Relaxed structures: I-43m Li3NbO4(110) on P3221 SiO2(01-11)

2 cells of Li3NbO4(110) on 3 of SiO2(01-11), with [1-1-1] along [1-213]; the film is strained by +1.0% and +0.2% in the plane and −0.1% along its normal. The learned potential PET-MAD placed the film on the substrate, for up to three pairs of terminations. DFT then relaxed up to 6 Å on each side of the interface, with the rest of the substrate held and the rest of the film rigid, and the same atoms of each slab alone.

The strained slab of I-43m Li3NbO4(110) alone (72 Li, 24 Nb and 96 O atoms), relaxed in r2SCAN+rVV10:
192
Lattice="-2.437 6.8404 0 -12.185 -6.8404 0 0 0 30.72" pbc="T T F"
O -11.918 -5.159 6.649
O -7.21 -3.355 6.616
O -2.272 3.152 6.593
Li -8.144 0.12 6.709
O -7.229 1.716 6.654
Li -3.341 1.7 6.726
Li -10.677 -3.783 6.768
Li -5.972 3.082 6.881
Nb -0.922 2.587 7.686
Nb -8.443 2.744 7.683
O -11.983 -2.744 7.949
Li -13.433 0.581 7.903
Li -3.261 4.149 7.935
O -4.637 2.403 7.974
O -7.144 4.129 7.988
O -9.512 -4.243 8.09
Li -8.283 -2.638 8.084
O -7.302 -0.8 8.107
O -2.334 0.806 8.102
O -9.551 0.867 8.079
O -2.377 5.888 8.14
Li -6.144 0.863 8.152
Li -11.016 -1.151 8.27
Li -3.691 -1.106 8.297
O -12.032 0.011 9.35
O -7.133 -3.604 9.429
Li -13.228 -1.741 9.403
Li -5.895 -1.659 9.409
Nb -1.054 -0.301 9.427
Nb -11.085 1.65 9.402
O -2.268 3.193 9.436
O -12.285 -5.241 9.466
Li -10.775 -3.36 9.49
O -9.618 -1.667 9.469
Nb -8.374 -0.232 9.533
O -4.728 0.022 9.453
O -7.368 1.641 9.529
Nb -3.746 1.649 9.497
Li -5.961 3.501 9.512
O -4.76 5.131 9.466
O -9.624 0.896 10.802
O -2.342 0.892 10.821
O -9.56 -4.396 10.853
O -12.157 -2.708 10.895
O -4.847 -2.682 10.921
Li -10.995 -1.051 10.902
Li -3.664 -1.04 10.916
O -7.291 -0.861 10.924
O -4.715 2.491 10.861
O -2.452 5.987 10.908
Li -13.296 0.723 11.038
Li -8.531 -2.612 11.095
Li -5.972 0.735 11.066
Nb -8.35 2.631 11.118
Nb -1.06 2.616 11.113
Li -3.659 4.271 11.086
O -12.16 -5.164 12.332
Li -10.753 -3.525 12.316
O -7.185 -3.518 12.33
Li -13.408 -1.656 12.317
Li -6.096 -1.656 12.317
O -7.286 1.676 12.332
Li -5.879 3.316 12.316
O -2.311 3.323 12.33
O -9.721 -1.744 12.484
O -12.061 -0.098 12.482
Li -8.315 -0.104 12.498
O -4.75 -0.099 12.482
Li -1.004 -0.104 12.498
Li -10.972 1.764 12.496
Li -3.661 1.764 12.496
O -4.847 5.096 12.484
Li -10.97 -6.02 13.744
Li -8.394 -2.693 13.749
Nb -10.805 -0.799 13.691
Nb -3.494 -0.799 13.691
Li -6.096 0.82 13.744
Li -3.52 4.147 13.749
O -9.722 -4.269 13.941
O -7.146 -0.945 13.94
O -9.723 0.722 13.902
O -2.413 0.722 13.902
Li -8.538 2.378 13.933
Li -1.226 2.378 13.933
O -4.848 2.571 13.941
O -2.272 5.896 13.94
O -12.043 -2.543 14.009
O -4.732 -2.543 14.009
O -12.059 -5.093 15.358
Nb -10.81 -3.691 15.357
O -7.145 -3.409 15.358
Nb -13.54 -1.769 15.358
O -9.845 -1.758 15.357
Nb -6.229 -1.769 15.358
O -12.034 -0.217 15.358
O -4.723 -0.217 15.358
Li -8.39 0.101 15.357
Li -1.079 0.101 15.357
O -7.185 1.747 15.358
Li -10.751 1.761 15.358
Li -3.44 1.761 15.358
Nb -5.936 3.15 15.357
O -2.271 3.431 15.358
O -4.971 5.082 15.357
O -12.044 -2.543 16.706
O -4.733 -2.543 16.706
O -9.726 -4.267 16.778
O -7.145 -0.944 16.775
O -9.723 0.721 16.813
O -2.412 0.721 16.813
Li -8.537 2.378 16.782
Li -1.226 2.378 16.782
O -4.852 2.573 16.778
O -2.271 5.896 16.775
Li -10.97 -6.019 16.972
Li -8.395 -2.694 16.966
Nb -10.805 -0.799 17.024
Nb -3.494 -0.799 17.024
Li -6.096 0.822 16.972
Li -3.521 4.147 16.966
O -9.723 -1.744 18.233
O -12.059 -0.098 18.232
Li -8.316 -0.104 18.218
O -4.748 -0.097 18.232
Li -1.005 -0.104 18.218
Li -10.97 1.764 18.219
Li -3.659 1.764 18.219
O -4.849 5.097 18.233
O -12.158 -5.164 18.386
Li -10.752 -3.524 18.4
O -7.187 -3.519 18.384
Li -13.409 -1.656 18.398
Li -6.098 -1.656 18.398
O -7.284 1.676 18.386
Li -5.878 3.316 18.4
O -2.313 3.322 18.384
Li -8.525 -2.57 19.612
Nb -8.367 2.624 19.598
Nb -1.056 2.624 19.598
Li -3.651 4.27 19.612
Li -13.311 0.708 19.654
Li -6 0.708 19.654
O -12.149 -2.7 19.798
O -4.838 -2.7 19.798
Li -10.97 -1.042 19.796
Li -3.659 -1.042 19.796
O -7.315 -0.854 19.787
O -2.441 5.987 19.787
O -9.586 -4.353 19.855
O -9.636 0.896 19.896
O -2.325 0.896 19.896
O -4.712 2.487 19.855
O -12.247 -5.245 21.24
Li -10.783 -3.326 21.17
O -9.611 -1.709 21.238
Nb -11.05 1.648 21.221
O -7.373 1.596 21.24
Nb -3.739 1.648 21.221
Li -5.909 3.515 21.17
O -4.737 5.131 21.238
O -7.103 -3.647 21.271
Li -13.182 -1.741 21.301
Li -5.872 -1.741 21.301
Nb -8.347 -0.303 21.269
Nb -1.036 -0.303 21.269
O -12.021 0.017 21.297
O -4.71 0.017 21.297
O -2.229 3.193 21.271
Li -10.99 -1.135 22.395
Li -3.679 -1.135 22.395
O -7.218 -0.938 22.555
O -9.604 0.818 22.617
O -2.293 0.818 22.617
O -2.344 5.903 22.555
O -9.411 -4.373 22.73
O -11.954 -2.741 22.72
Li -13.434 0.664 22.674
Li -6.122 0.664 22.674
O -4.537 2.467 22.73
O -7.08 4.1 22.72
Li -8.063 -2.692 22.755
Li -3.189 4.148 22.755
Nb -13.083 -4.258 23.018
Nb -8.209 2.582 23.018
Li -10.701 -3.694 23.83
Li -5.827 3.146 23.83
O -11.853 -5.126 24.045
Li -10.605 1.719 23.978
O -6.979 1.714 24.045
Li -3.295 1.719 23.978
O -7.095 -3.669 24.128
O -2.222 3.172 24.128
